Relaxed point defects in IrLu15O24 (R-3)

Each is one defect in a periodic cell, named by the atoms that it adds and removes. Nearby atoms may have rearranged, and its site needn't be the most stable one. Unless it was free, the lattice is the bulk crystal's, which may come from another functional.

One O vacancy (Ir2Lu30O47, charge +2), relaxed in r2SCAN:
79
Lattice="-7.288 -4.2077 5.9601 0 8.4155 5.9601 -7.288 4.2077 -5.9601" pbc="T T T"
Lu -7.29 8.41 -2.965
Lu -5.259 5.096 -2.779
Lu -9.094 5.509 -2.82
O -5.616 2.958 -2.45
O -9.166 3.356 -2.469
O -7.078 6.259 -2.442
O -3.391 2.354 -0.762
O -7.638 8.492 -0.765
O -10.861 1.949 -0.605
O -7.483 2.12 -0.539
O -5.387 5.029 -0.509
O -9.033 5.404 -0.482
Lu -3.376 0.154 -0.199
Lu -5.454 2.885 -0.185
Lu -9.175 3.255 -0.225
Lu -7.056 6.419 -0.172
Lu -5.738 9.625 -0.192
Lu -3.645 6.299 0.014
Lu -11.2 -0.147 0.215
O -5.296 0.784 0.676
O -5.328 7.633 0.658
O -13.018 0.941 1.037
O -1.659 0.867 1.006
O -7.214 10.743 1.006
O -9.01 3.247 1.938
O -5.672 3.325 1.953
O -7.376 6.094 1.966
O -10.68 6.393 2.121
O -7.631 0.085 2.197
O -3.551 5.982 2.208
O -10.631 0.008 2.326
O -1.983 3.422 2.29
O -9.291 9.173 2.306
Lu -5.754 1.206 2.79
Lu -5.467 7.051 2.776
Lu -3.646 -2.088 2.982
Ir -7.314 4.217 2.96
Lu -10.559 4.381 3.023
Lu -3.65 10.514 2.984
Lu -3.944 4.061 3.108
Lu -7.501 10.382 3.13
Lu -9.121 1.348 3.17
Lu -8.834 7.227 3.16
O -3.962 8.4 3.645
O -5.345 -0.788 3.664
O -12.57 4.981 3.651
O -6.965 8.319 3.734
O -3.891 1.868 3.757
O -11.026 2.421 3.774
O -7.248 2.347 3.969
O -5.728 5.174 3.967
O -8.897 5.12 4.063
O -7.408 -2.371 4.915
O -1.596 7.415 4.932
O -12.899 7.544 4.932
O -3.323 4.291 5.238
O -9.223 0.771 5.301
O -9.293 7.668 5.279
Lu -5.638 -1.527 5.704
Lu -3.58 2.325 5.881
Ir -0.013 8.387 5.949
Lu -7.271 8.401 5.952
Lu -7.516 2.008 6.124
Lu -5.26 5.147 6.131
Lu -1.805 5.613 6.148
Lu -8.861 -1.206 6.153
Lu -9.102 5.55 6.192
O -5.58 2.98 6.452
O -9.196 3.392 6.466
O -7.052 6.28 6.478
O -6.812 -0.086 6.727
O -11.18 6.081 6.729
O -3.741 6.652 6.752
O -7.507 2.133 8.398
O -5.363 5.027 8.415
O -8.961 5.447 8.425
Lu -5.478 2.868 8.739
Lu -7.056 6.423 8.716
Lu -9.326 3.3 8.754

One O vacancy (Ir2Lu30O47, charge +1, atomic moments summing to 0.4 μB), loosely relaxed in r2SCAN:
79
Lattice="-7.288 -4.2077 5.9601 0 8.4155 5.9601 -7.288 4.2077 -5.9601" pbc="T T T"
Lu -3.646 2.102 -2.978
Lu -7.288 8.412 -2.975
Lu -5.248 5.11 -2.792
Lu -9.092 5.516 -2.808
O -5.618 2.967 -2.459
O -9.182 3.368 -2.466
O -7.065 6.264 -2.451
O -3.4 2.354 -0.764
O -7.631 8.493 -0.767
O -10.847 1.844 -0.705
O -7.518 2.14 -0.528
O -5.383 5.033 -0.518
O -9.001 5.418 -0.493
Lu -3.373 0.156 -0.198
Lu -5.473 2.889 -0.187
Lu -9.266 3.272 -0.204
Lu -7.054 6.42 -0.177
Lu -5.737 9.623 -0.194
Lu -3.645 6.305 0.006
O -5.3 0.786 0.669
O -5.326 7.635 0.662
O -1.66 0.874 1.009
O -12.998 0.975 1.018
O -7.218 10.743 1.006
O -8.934 3.223 1.949
O -5.649 3.328 1.958
O -7.368 6.089 1.967
O -7.625 0.084 2.205
O -3.55 5.98 2.211
O -10.688 6.487 2.164
O -10.624 0.01 2.316
O -1.988 3.421 2.303
O -9.272 9.181 2.306
Lu -5.745 1.208 2.789
Lu -5.469 7.049 2.781
Lu -10.619 4.37 2.875
Lu -3.645 -2.1 2.98
Ir -7.301 4.211 2.97
Lu -3.934 4.055 3.141
Lu -7.515 10.395 3.145
Lu -9.114 1.356 3.172
Lu -8.838 7.214 3.164
O -12.577 4.989 3.649
O -3.961 8.402 3.645
O -5.328 -0.781 3.657
O -3.885 1.862 3.747
O -6.96 8.328 3.74
O -11.021 2.435 3.762
O -7.231 2.337 3.98
O -8.942 5.095 4.016
O -5.711 5.193 3.983
O -7.355 -2.337 4.947
O -1.593 7.416 4.939
O -12.907 7.538 4.94
O -9.245 0.772 5.295
O -3.328 4.232 5.275
O -9.283 7.644 5.283
Lu -5.536 -1.428 5.748
Lu -3.618 2.21 5.919
Lu -7.283 8.412 5.956
Ir -0.004 8.403 5.955
Lu -7.523 1.995 6.132
Lu -5.255 5.127 6.139
Lu -1.814 5.593 6.147
Lu -8.848 -1.207 6.155
Lu -9.096 5.534 6.163
Lu -11.201 8.26 6.161
O -5.603 2.976 6.466
O -9.196 3.385 6.474
O -7.051 6.28 6.481
O -6.907 -0.087 6.724
O -11.175 6.069 6.729
O -3.741 6.645 6.735
O -7.517 2.136 8.41
O -5.374 5.032 8.42
O -8.957 5.447 8.424
Lu -5.483 2.88 8.748
Lu -7.052 6.428 8.745
Lu -9.33 3.301 8.755

One Lu vacancy (Ir2Lu29O48, charge -3), loosely relaxed in r2SCAN:
79
Lattice="-7.288 -4.2077 5.9601 0 8.4155 5.9601 -7.288 4.2077 -5.9601" pbc="T T T"
Lu -5.241 5.095 -2.795
Lu -7.512 1.983 -2.746
O -5.592 2.973 -2.49
O -9.248 3.408 -2.485
O -7.059 6.267 -2.472
O -3.344 2.365 -0.821
O -7.63 8.48 -0.768
O -10.843 1.777 -0.75
O -7.488 2.374 -0.593
O -5.36 5.011 -0.521
O -8.966 5.457 -0.534
Lu -3.371 0.171 -0.186
Lu -12.752 2.846 -0.207
Lu -9.318 3.296 -0.19
Lu -7.035 6.393 -0.188
Lu -5.76 9.624 -0.161
Lu -5.492 2.821 -0.148
Ir -0.001 0 -0.001
Lu -3.646 6.31 0
O -5.316 7.62 0.637
O -11.267 4.205 0.687
O -5.044 0.919 0.833
O -1.642 0.892 1.007
O -13.006 1.02 1.02
O -7.238 10.755 1.016
O -7.344 6.034 1.929
O -8.89 3.204 1.972
O -5.649 3.337 1.984
O -3.528 5.961 2.206
O -10.672 6.554 2.191
O -10.627 0.027 2.307
O -1.988 3.428 2.297
O -9.306 9.209 2.297
O -7.633 0.022 2.534
Lu -5.783 1.157 2.778
Lu -10.636 4.38 2.795
Lu -12.739 7.092 2.804
Lu -5.483 7.055 2.777
Lu -3.643 -2.103 2.98
Ir -7.29 4.207 2.98
Lu 0.001 4.209 2.98
Lu -3.645 10.517 2.979
Lu -1.84 1.322 3.154
Lu -9.095 1.358 3.182
Lu -3.941 4.031 3.163
Lu -8.793 7.257 3.179
O -6.944 8.391 3.425
O -5.271 -0.796 3.661
O -12.586 4.987 3.662
O -3.953 8.385 3.653
O -3.905 1.859 3.768
O -11.05 2.451 3.754
O -7.233 2.379 4.029
O -8.93 5.077 3.976
O -5.688 5.208 3.986
O -7.339 -2.341 4.941
O -1.571 7.394 4.938
O -12.935 7.522 4.952
O -9.535 7.493 5.125
O -9.262 0.794 5.322
O -3.312 4.207 5.273
Lu -3.644 2.101 5.959
Lu -8.817 -1.21 6.12
Lu -7.542 2.023 6.147
Lu -5.261 5.118 6.147
Lu -9.08 5.593 6.111
Lu -11.208 8.242 6.145
Lu -1.827 5.569 6.165
O -5.609 2.956 6.492
O -9.22 3.401 6.48
O -7.086 6.043 6.548
O -6.949 -0.065 6.728
O -3.736 6.636 6.709
O -11.232 6.048 6.779
O -7.52 2.148 8.431
O -5.325 5.006 8.443
O -8.986 5.44 8.452
Lu -7.066 6.427 8.701
Lu -9.339 3.32 8.754

One Ir vacancy (IrLu30O48, charge -3), loosely relaxed in r2SCAN:
79
Lattice="-7.288 -4.2077 5.9601 0 8.4155 5.9601 -7.288 4.2077 -5.9601" pbc="T T T"
O -5.633 2.984 -2.459
O -9.176 3.387 -2.459
O -7.055 6.252 -2.46
O -10.805 1.788 -0.807
O -3.434 2.372 -0.806
O -7.625 8.463 -0.806
O -7.527 2.139 -0.494
O -5.377 5.035 -0.494
O -8.959 5.448 -0.493
Lu -5.48 2.887 -0.198
Lu -9.337 3.302 -0.198
Lu -7.048 6.435 -0.199
Lu -11.227 -0.105 0.199
Lu -1.581 2.954 0.195
Lu -9.053 9.774 0.198
O -5.309 0.783 0.636
O -11.243 4.205 0.637
O -5.311 7.634 0.636
O -1.988 1.001 1.103
O -12.718 1.22 1.104
O -7.16 10.403 1.103
O -8.873 3.188 1.964
O -5.612 3.344 1.964
O -7.378 6.091 1.963
O -7.605 0.111 2.188
O -3.582 5.98 2.188
O -10.676 6.531 2.189
O -10.562 -0.022 2.374
O -1.988 3.486 2.372
O -9.314 9.158 2.373
Lu -7.047 -1.957 2.806
Lu -5.717 1.214 2.757
Lu -10.665 4.344 2.755
Lu -12.747 7.081 2.805
Lu -5.482 7.065 2.755
Lu -2.07 7.498 2.806
Lu -10.93 -2.103 2.979
Ir -7.288 4.208 2.977
Lu -0.002 4.209 2.981
Lu -12.504 0.916 3.153
Lu -9.092 1.348 3.202
Lu -1.829 1.335 3.154
Lu -3.909 4.073 3.201
Lu -8.86 7.201 3.2
Lu -7.529 10.372 3.152
O -5.26 -0.743 3.578
O -12.588 4.927 3.58
O -4.015 8.439 3.578
O -3.9 1.884 3.765
O -10.993 2.436 3.765
O -6.97 8.304 3.766
O -7.198 2.326 3.992
O -8.962 5.072 3.991
O -5.703 5.226 3.991
O -7.416 -1.991 4.852
O -1.856 7.195 4.852
O -12.589 7.416 4.853
O -9.266 0.784 5.321
O -3.334 4.207 5.32
O -9.265 7.632 5.319
Lu -5.526 -1.359 5.752
Lu -12.99 5.463 5.754
Lu -3.349 8.517 5.751
Lu -10.933 2.105 5.957
Lu -3.644 2.102 5.958
Lu -7.288 8.415 5.958
Lu -7.526 1.979 6.154
Lu -5.238 5.114 6.153
Lu -9.098 5.528 6.153
O -5.615 2.966 6.45
O -9.199 3.38 6.451
O -7.049 6.276 6.451
O -6.95 -0.048 6.767
O -11.142 6.044 6.765
O -3.771 6.628 6.766
O -7.52 2.163 8.414
O -5.402 5.028 8.414
O -8.942 5.43 8.413
Lu -3.644 6.309 8.939

One interstitial Lu atom (Ir2Lu31O48, charge +3), relaxed in r2SCAN:
81
Lattice="-7.288 -4.2077 5.9601 0 8.4155 5.9601 -7.288 4.2077 -5.9601" pbc="T T T"
Lu -10.88 2.128 -2.904
Lu -3.692 2.137 -2.902
Lu -7.294 8.358 -2.902
Lu -7.518 1.984 -2.789
Lu -5.248 5.121 -2.789
Lu -9.1 5.518 -2.789
O -5.639 2.993 -2.428
O -9.166 3.386 -2.429
O -7.061 6.244 -2.428
O -10.828 1.78 -0.733
O -3.418 2.357 -0.731
O -7.621 8.485 -0.732
O -7.54 2.107 -0.502
O -5.345 5.04 -0.501
O -8.982 5.475 -0.501
Lu -3.344 0.188 -0.196
Lu -12.743 2.801 -0.197
Lu -5.497 2.883 -0.194
Lu -9.332 3.318 -0.194
Lu -7.037 6.421 -0.194
Lu -5.779 9.633 -0.197
Lu -11.279 -0.112 0.211
Lu -1.552 2.912 0.211
Lu -9.034 9.824 0.21
O -5.306 0.752 0.654
O -11.273 4.218 0.654
O -5.287 7.653 0.655
O -1.644 0.858 1.028
O -13.012 0.995 1.028
O -7.209 10.77 1.028
O -8.882 3.196 1.941
O -5.616 3.333 1.941
O -7.369 6.094 1.942
O -7.616 0.036 2.195
O -3.513 6.01 2.195
O -10.738 6.576 2.195
O -10.628 0.008 2.32
O -1.981 3.416 2.32
O -9.257 9.199 2.319
Ir -7.289 4.207 2.698
Lu -5.719 1.166 2.763
Lu -10.708 4.369 2.763
Lu -5.44 7.088 2.763
Lu -9.122 1.317 3.164
Lu -3.868 4.064 3.163
Lu -8.875 7.242 3.163
O -5.323 -0.785 3.65
O -3.903 1.883 3.741
O -10.995 2.439 3.742
O -12.595 5.001 3.65
O -6.968 8.302 3.741
O -3.948 8.406 3.651
O -7.226 2.342 3.99
O -8.935 5.087 3.99
O -5.705 5.194 3.99
O -7.358 -2.348 4.912
O -1.576 7.427 4.912
O -12.932 7.545 4.912
Lu -7.289 4.207 5.18
O -9.233 0.733 5.307
O -3.307 4.261 5.306
O -9.326 7.629 5.306
Lu -10.923 2.102 5.942
Lu -3.648 2.113 5.942
Lu -7.295 8.407 5.942
Lu -7.518 1.648 6.271
Lu -4.957 5.288 6.269
Lu -9.391 5.686 6.27
O -5.763 3.069 6.379
O -9.039 3.456 6.38
O -7.065 6.099 6.38
O -6.932 -0.255 6.827
O -11.331 6.131 6.828
O -3.602 6.747 6.826
O -7.545 2.075 8.395
O -5.314 5.053 8.394
O -9.008 5.495 8.396
Lu -5.51 2.896 8.761
Lu -9.315 3.323 8.762
Lu -7.042 6.403 8.761
Ir -7.288 4.208 11.907

One interstitial Lu atom (Ir2Lu31O48, charge +2, atomic moments summing to 0.9 μB), loosely relaxed in r2SCAN:
81
Lattice="-7.288 -4.2077 5.9601 0 8.4155 5.9601 -7.288 4.2077 -5.9601" pbc="T T T"
Ir -7.287 4.211 -5.955
Lu -10.906 2.111 -2.92
Lu -3.677 2.121 -2.911
Lu -7.29 8.381 -2.903
Lu -7.526 1.976 -2.783
Lu -5.242 5.118 -2.783
Lu -9.099 5.536 -2.782
O -5.636 2.979 -2.425
O -9.187 3.389 -2.448
O -7.053 6.255 -2.42
O -10.861 1.773 -0.748
O -3.407 2.351 -0.73
O -7.613 8.493 -0.718
O -7.552 2.096 -0.513
O -5.322 5.054 -0.523
O -9 5.493 -0.509
Lu -9.379 3.31 -0.252
Lu -3.352 0.178 -0.162
Lu -12.764 2.818 -0.173
Lu -5.478 2.892 -0.215
Lu -7.026 6.424 -0.2
Lu -5.76 9.633 -0.162
Lu -11.255 -0.13 0.227
Lu -1.55 2.944 0.235
Lu -9.057 9.813 0.233
O -5.31 0.802 0.686
O -11.268 4.216 0.661
O -5.302 7.643 0.681
O -1.644 0.867 1.043
O -13.004 0.998 1.038
O -7.208 10.771 1.044
Ir -7.389 4.099 1.821
O -9.017 3.05 1.924
O -5.529 3.468 1.953
O -7.298 6.059 2
O -7.62 0.022 2.191
O -3.469 6.032 2.204
O -10.745 6.582 2.193
O -10.633 -0.009 2.347
O -9.264 9.192 2.347
O -1.966 3.425 2.351
Lu -5.714 1.148 2.818
Lu -10.75 4.367 2.806
Lu -5.395 7.094 2.816
Lu -9.125 1.248 3.237
Lu -3.819 4.121 3.23
Lu -8.902 7.233 3.214
O -5.319 -0.778 3.661
O -3.903 1.912 3.731
O -12.601 5 3.675
O -6.973 8.293 3.73
O -3.933 8.418 3.68
O -10.998 2.427 3.758
O -7.198 2.103 4.122
O -9.157 5.165 4.11
O -5.495 5.347 4.142
Lu -7.269 4.214 4.491
O -7.361 -2.332 4.936
O -1.586 7.426 4.948
O -12.923 7.537 4.944
O -9.308 7.674 5.328
O -9.283 0.724 5.361
O -3.269 4.226 5.362
Lu -10.906 2.134 5.962
Lu -3.688 2.117 5.953
Lu -7.279 8.385 5.952
Lu -7.538 1.78 6.287
O -5.752 3.084 6.35
O -9.023 3.445 6.349
Lu -5.055 5.208 6.285
Lu -9.267 5.639 6.273
O -7.082 6.111 6.352
O -6.941 -0.198 6.834
O -11.274 6.109 6.825
O -3.648 6.718 6.827
O -7.524 2.11 8.467
O -5.353 5.046 8.464
O -8.987 5.479 8.454
Lu -5.512 2.905 8.786
Lu -9.286 3.338 8.786
Lu -7.048 6.397 8.774

One interstitial Ir atom (Ir3Lu30O48, charge +3), loosely relaxed in r2SCAN:
81
Lattice="-7.288 -4.2077 5.9601 0 8.4155 5.9601 -7.288 4.2077 -5.9601" pbc="T T T"
Ir -7.287 4.207 -5.933
Lu -10.925 2.128 -2.955
Lu -3.67 2.096 -2.955
Lu -7.269 8.395 -2.954
Lu -7.534 1.986 -2.789
Lu -5.239 5.104 -2.791
Lu -9.087 5.533 -2.791
O -5.6 2.942 -2.463
O -9.227 3.378 -2.463
O -7.036 6.3 -2.463
O -10.843 1.765 -0.762
O -3.396 2.348 -0.761
O -7.624 8.505 -0.761
O -7.539 2.114 -0.52
O -5.35 5.034 -0.52
O -8.975 5.471 -0.52
Lu -3.359 0.178 -0.154
Lu -12.74 2.82 -0.154
Lu -5.488 2.881 -0.192
Lu -9.336 3.31 -0.191
Lu -7.04 6.428 -0.193
Lu -5.762 9.621 -0.154
Lu -3.651 6.282 -0.029
Lu -11.201 -0.138 0.229
Lu -1.568 2.989 0.23
Lu -9.09 9.769 0.228
O -5.315 0.76 0.639
O -11.258 4.222 0.639
O -5.288 7.636 0.639
O -1.649 0.881 1.033
O -12.986 0.987 1.032
O -7.225 10.752 1.033
O -8.876 3.218 1.945
O -5.638 3.325 1.945
O -7.349 6.077 1.944
O -7.632 0.11 2.174
O -3.567 5.957 2.174
O -10.662 6.553 2.174
O -10.605 -0.017 2.338
O -1.971 3.445 2.338
O -9.286 9.192 2.337
Lu -5.719 1.217 2.747
Lu -10.661 4.342 2.747
Lu -5.483 7.06 2.747
Lu -7.091 -1.832 2.927
Ir -7.288 4.207 2.949
Lu -12.615 7.054 2.929
Lu -2.156 7.397 2.927
Lu -9.122 1.385 3.131
Lu -3.927 4.029 3.13
Lu -8.812 7.206 3.131
O -5.332 -0.77 3.673
O -3.891 1.858 3.738
O -11.02 2.44 3.739
O -12.574 4.999 3.674
O -6.95 8.324 3.737
O -3.956 8.388 3.673
O -7.198 2.319 3.954
O -8.967 5.074 3.954
O -5.698 5.227 3.954
O -7.376 -2.321 4.983
O -1.589 7.394 4.982
O -12.896 7.547 4.984
O -9.244 0.766 5.263
O -3.332 4.234 5.265
O -9.288 7.621 5.263
Lu -3.619 2.109 5.932
Lu -7.305 8.434 5.931
Lu -7.485 1.828 6.007
Lu -5.132 5.227 6.009
Lu -9.249 5.567 6.009
O -5.714 3.137 6.542
O -9.002 3.377 6.541
O -7.149 6.107 6.541
O -6.942 -0.113 6.763
O -11.201 6.067 6.763
O -3.718 6.665 6.763
Ir -7.289 4.209 7.449
O -7.426 2.307 8.353
O -5.573 5.035 8.354
O -8.863 5.277 8.355

One interstitial Ir atom (Ir3Lu30O48, charge +2, atomic moments summing to 1 μB), loosely relaxed in r2SCAN:
81
Lattice="-7.288 -4.2077 5.9601 0 8.4155 5.9601 -7.288 4.2077 -5.9601" pbc="T T T"
Ir -7.286 4.206 -5.945
Lu -7.271 8.339 -2.951
Lu -7.533 2.015 -2.805
Lu -5.227 5.094 -2.794
Lu -9.108 5.518 -2.788
O -5.579 2.939 -2.478
O -9.249 3.375 -2.468
O -7.054 6.215 -2.439
O -10.842 1.763 -0.772
O -3.383 2.342 -0.785
O -7.62 8.467 -0.742
O -7.521 2.198 -0.545
O -5.326 5.039 -0.516
O -8.996 5.474 -0.505
Lu -3.366 0.174 -0.166
Lu -12.743 2.807 -0.179
Lu -5.467 2.896 -0.195
Lu -9.348 3.319 -0.19
Lu -7.042 6.398 -0.178
Lu -5.75 9.603 -0.151
Lu -7.303 0.075 -0.032
Lu -11.205 -0.148 0.214
Lu -1.555 2.964 0.213
Lu -9.094 9.766 0.209
O -5.304 0.798 0.648
O -11.272 4.218 0.653
O -5.298 7.628 0.661
O -1.653 0.871 1.027
O -12.98 0.985 1.027
O -7.22 10.752 1.017
O -8.883 3.22 1.949
O -5.634 3.335 1.949
O -7.355 6.077 1.959
O -7.633 0.16 2.183
O -3.565 5.959 2.188
O -10.699 6.562 2.206
O -10.591 -0.013 2.324
O -1.983 3.408 2.328
O -9.277 9.201 2.316
Lu -5.732 1.243 2.764
Lu -10.658 4.354 2.763
Lu -5.481 7.063 2.768
Lu -7.069 -1.813 2.866
Lu -12.709 7.006 2.922
Lu -2.112 7.387 2.914
Lu -3.647 -2.102 2.986
Ir -7.289 4.207 2.961
Lu -3.641 10.503 2.981
Lu -3.921 4.032 3.143
Lu -8.826 7.226 3.128
Lu -9.12 1.398 3.155
O -5.316 -0.759 3.653
O -11.021 2.442 3.749
O -12.568 4.959 3.696
O -6.955 8.361 3.719
O -3.944 8.387 3.664
O -3.904 1.864 3.763
O -7.21 2.326 3.996
O -8.958 5.088 3.958
O -5.698 5.217 3.95
O -7.366 -2.328 4.94
O -1.589 7.403 4.986
O -12.905 7.532 4.979
O -9.295 7.662 5.242
O -9.259 0.757 5.283
O -3.342 4.233 5.274
Lu -10.928 2.1 5.951
Lu -3.646 2.118 5.956
Lu -5.174 5.234 6.023
Lu -9.154 5.614 6.015
Lu -7.506 1.811 6.071
O -7.06 6.375 6.454
O -5.718 3.089 6.561
O -9.025 3.38 6.552
O -11.164 6.059 6.731
O -3.722 6.662 6.749
O -6.941 -0.162 6.754
Ir -7.287 4.207 7.448
O -5.55 5.033 8.345
O -8.856 5.325 8.337
O -7.515 2.038 8.443

O in place of one Lu atom (Ir2Lu29O49, charge -1), loosely relaxed in r2SCAN:
80
Lattice="-7.288 -4.2077 5.9601 0 8.4155 5.9601 -7.288 4.2077 -5.9601" pbc="T T T"
Lu -10.916 2.11 -2.979
Lu -7.522 1.976 -2.794
Lu -8.991 5.549 -2.847
O -7.015 6.264 -2.754
Lu -5.252 5.127 -2.713
O -5.621 2.929 -2.468
O -9.183 3.399 -2.42
O -7.657 8.867 -0.98
O -10.808 1.758 -0.761
O -3.374 2.323 -0.785
O -5.108 4.909 -0.57
O -8.86 5.349 -0.596
O -7.515 2.095 -0.519
Lu -3.367 0.162 -0.205
Lu -12.73 2.827 -0.16
Lu -5.463 2.902 -0.196
Lu -9.3 3.241 -0.167
Lu -5.778 9.549 -0.208
Lu -10.857 6.362 0.036
Lu -3.71 6.359 -0.009
O -8.693 6.498 0.307
O -5.28 0.775 0.688
O -11.18 4.189 0.677
O -5.152 7.771 0.777
O -12.975 0.93 0.972
O -1.618 0.863 0.984
O -7.221 10.807 1.037
O -8.799 3.24 1.984
O -5.649 3.313 1.982
O -7.599 0.093 2.213
O -7.303 5.904 2.168
O -3.532 5.959 2.228
O -10.603 0.016 2.309
O -1.994 3.414 2.258
O -10.758 6.579 2.3
O -9.253 9.203 2.306
Lu -5.45 7.023 2.722
Lu -5.689 1.191 2.8
Lu -10.664 4.385 2.8
Lu -14.533 4.167 2.991
Ir -7.274 4.189 2.992
Lu -3.662 10.5 2.959
Lu -8.838 7.195 3.098
Lu -9.111 1.357 3.189
Lu -3.888 4.029 3.164
O -12.555 4.984 3.641
O -5.31 -0.786 3.679
O -10.988 2.459 3.717
O -6.941 8.304 3.709
O -3.957 8.377 3.66
O -3.837 1.855 3.764
O -7.174 2.369 3.989
O -8.929 5.06 3.994
O -5.713 5.084 4.021
O -7.327 -2.366 4.95
O -1.56 7.485 4.949
O -12.948 7.532 4.961
O -9.253 7.623 5.241
O -9.21 0.792 5.268
O -3.363 4.274 5.271
Lu -7.262 8.387 5.933
Ir -14.557 8.411 5.961
Lu -8.818 -1.18 6.128
Lu -9.097 5.52 6.141
Lu -1.815 5.585 6.131
Lu -11.195 8.225 6.149
Lu -7.514 1.998 6.151
Lu -5.233 5.101 6.161
O -5.586 2.969 6.491
O -9.168 3.391 6.484
O -7.045 6.265 6.488
O -6.922 -0.063 6.659
O -11.145 6.098 6.706
O -3.75 6.667 6.744
O -7.526 2.144 8.376
O -5.371 5.042 8.439
O -8.954 5.451 8.424
Lu -9.325 3.289 8.742
Lu -5.519 2.885 8.78
Lu -7.045 6.427 8.759

O in place of one Lu atom (Ir2Lu29O49, charge -3), loosely relaxed in r2SCAN:
80
Lattice="-7.288 -4.2077 5.9601 0 8.4155 5.9601 -7.288 4.2077 -5.9601" pbc="T T T"
Lu -10.903 2.069 -2.893
Lu -7.51 1.994 -2.789
Lu -9.049 5.556 -2.76
O -9.147 3.412 -2.473
O -5.615 2.95 -2.446
O -7.024 6.299 -2.406
O -10.794 1.92 -0.78
O -7.588 8.548 -0.762
O -3.398 2.354 -0.715
O -7.506 2.157 -0.513
O -5.351 5.043 -0.519
O -8.949 5.469 -0.5
Lu -3.393 0.17 -0.17
Lu -12.69 2.725 -0.151
Lu -5.463 2.903 -0.186
Lu -9.325 3.298 -0.174
Lu -7.021 6.463 -0.184
Lu -7.327 0.004 0.007
Lu -10.92 6.302 -0.004
Ir -0.115 0.057 0.054
Lu -9.076 9.796 0.205
O -5.343 7.636 0.647
O -5.296 0.801 0.689
O -11.252 4.214 0.69
O -7.22 10.791 1.035
O -1.725 0.941 1.072
O -13.234 1.059 1.113
O -8.847 3.214 1.975
O -5.6 3.338 1.974
O -7.338 6.082 1.983
O -7.598 0.103 2.227
O -3.54 5.992 2.195
O -10.622 6.551 2.155
O -1.963 3.456 2.337
O -9.233 9.195 2.319
O -10.555 -0.032 2.61
Lu -7.014 -1.97 2.803
Lu -5.724 1.202 2.796
Lu -10.628 4.381 2.781
Lu -12.69 7.107 2.785
Lu -5.45 7.08 2.768
Lu -10.901 -2.079 2.956
Lu -14.522 4.225 2.995
Ir -7.265 4.213 2.994
Lu -12.471 0.854 3.095
Lu -9.109 1.365 3.187
Lu -3.9 4.068 3.172
Lu -8.834 7.214 3.217
O -12.56 4.973 3.618
O -5.318 -0.771 3.658
O -3.861 1.869 3.739
O -11.01 2.475 3.744
O -6.913 8.36 3.733
O -3.945 8.375 3.694
O -7.176 2.333 4.011
O -8.931 5.063 4.002
O -5.669 5.232 4.001
O -13.557 7.526 4.747
O -11.935 7.41 4.859
O -7.384 -2.313 4.95
O -1.657 7.419 4.96
O -9.237 0.808 5.332
O -3.303 4.23 5.287
O -9.12 7.554 5.271
Lu -12.891 5.565 5.773
Lu -10.924 2.162 5.939
Lu -8.82 -1.178 6.165
Lu -7.501 1.991 6.16
Lu -5.213 5.135 6.165
Lu -9.116 5.589 6.161
O -5.584 2.984 6.47
O -9.15 3.387 6.476
O -6.991 6.289 6.525
O -6.919 -0.078 6.726
O -3.721 6.649 6.755
O -11.12 5.693 6.903
O -7.513 2.145 8.409
O -5.35 5.044 8.42
O -8.893 5.444 8.465
Lu -9.315 3.33 8.748

O in place of one Lu atom (Ir2Lu29O49, charge -5), loosely relaxed in r2SCAN:
80
Lattice="-7.288 -4.2077 5.9601 0 8.4155 5.9601 -7.288 4.2077 -5.9601" pbc="T T T"
Lu -7.471 2.009 -2.786
O -5.521 2.982 -2.526
O -9.243 3.431 -2.55
O -7.039 6.279 -2.516
O -10.829 1.795 -0.822
O -7.613 8.486 -0.822
O -3.454 2.322 -0.73
O -7.478 2.384 -0.66
O -5.364 5.022 -0.555
O -8.94 5.454 -0.576
Lu -12.731 2.832 -0.251
Lu -3.351 0.176 -0.225
Lu -5.494 2.816 -0.17
Lu -9.29 3.285 -0.226
Lu -7.021 6.401 -0.227
Lu -5.717 9.626 -0.189
O -11.234 4.209 0.638
O -5.332 7.641 0.63
O -4.982 0.915 0.822
O -1.598 0.913 0.934
O -13.004 1.016 0.981
O -7.219 10.697 0.99
O -8.86 3.199 1.925
O -7.318 6.036 1.899
O -7.468 0.275 2.031
O -5.605 3.38 1.952
O -10.686 0.156 2.141
O -10.65 6.548 2.145
O -3.537 5.99 2.171
O -1.962 3.457 2.268
O -9.312 9.225 2.272
Lu -7.191 -1.779 2.689
Lu -5.74 1.228 2.717
Lu -10.595 4.335 2.751
Lu -5.449 7.09 2.769
Ir -7.274 4.2 2.942
Lu -10.68 -1.943 3.024
Lu -12.514 0.891 3.115
Lu -1.809 1.355 3.071
Lu -3.891 4.063 3.125
Lu -8.787 7.263 3.133
Lu -9.02 1.16 3.16
O -6.947 8.401 3.395
O -5.319 -0.739 3.629
O -12.556 4.985 3.618
O -3.906 8.408 3.626
O -8.889 -0.922 3.74
O -3.845 1.896 3.737
O -11.015 2.432 3.723
O -8.911 5.077 3.921
O -7.23 2.361 4.008
O -5.669 5.226 3.956
O -7.186 -2.465 4.903
O -1.54 7.372 4.9
O -12.925 7.494 4.9
O -9.54 7.494 5.053
O -3.301 4.22 5.249
O -9.275 0.9 5.465
Lu -8.783 -1.21 5.859
Lu -10.933 2.134 5.92
Lu -3.616 2.108 5.919
Ir -14.538 8.384 5.933
Lu -7.548 2.05 6.122
Lu -5.277 5.147 6.137
Lu -9.077 5.588 6.058
Lu -1.813 5.569 6.131
Lu -11.212 8.252 6.064
O -9.227 3.423 6.416
O -5.579 2.969 6.451
O -7.091 6.092 6.484
O -6.916 -0.063 6.651
O -3.725 6.639 6.668
O -11.2 6.089 6.768
O -8.936 5.32 8.293
O -7.491 2.149 8.389
O -5.324 5.024 8.402
Lu -5.431 2.905 8.716
Lu -9.325 3.313 8.715
Lu -7.28 -0.003 8.857
Lu -3.671 6.344 8.889
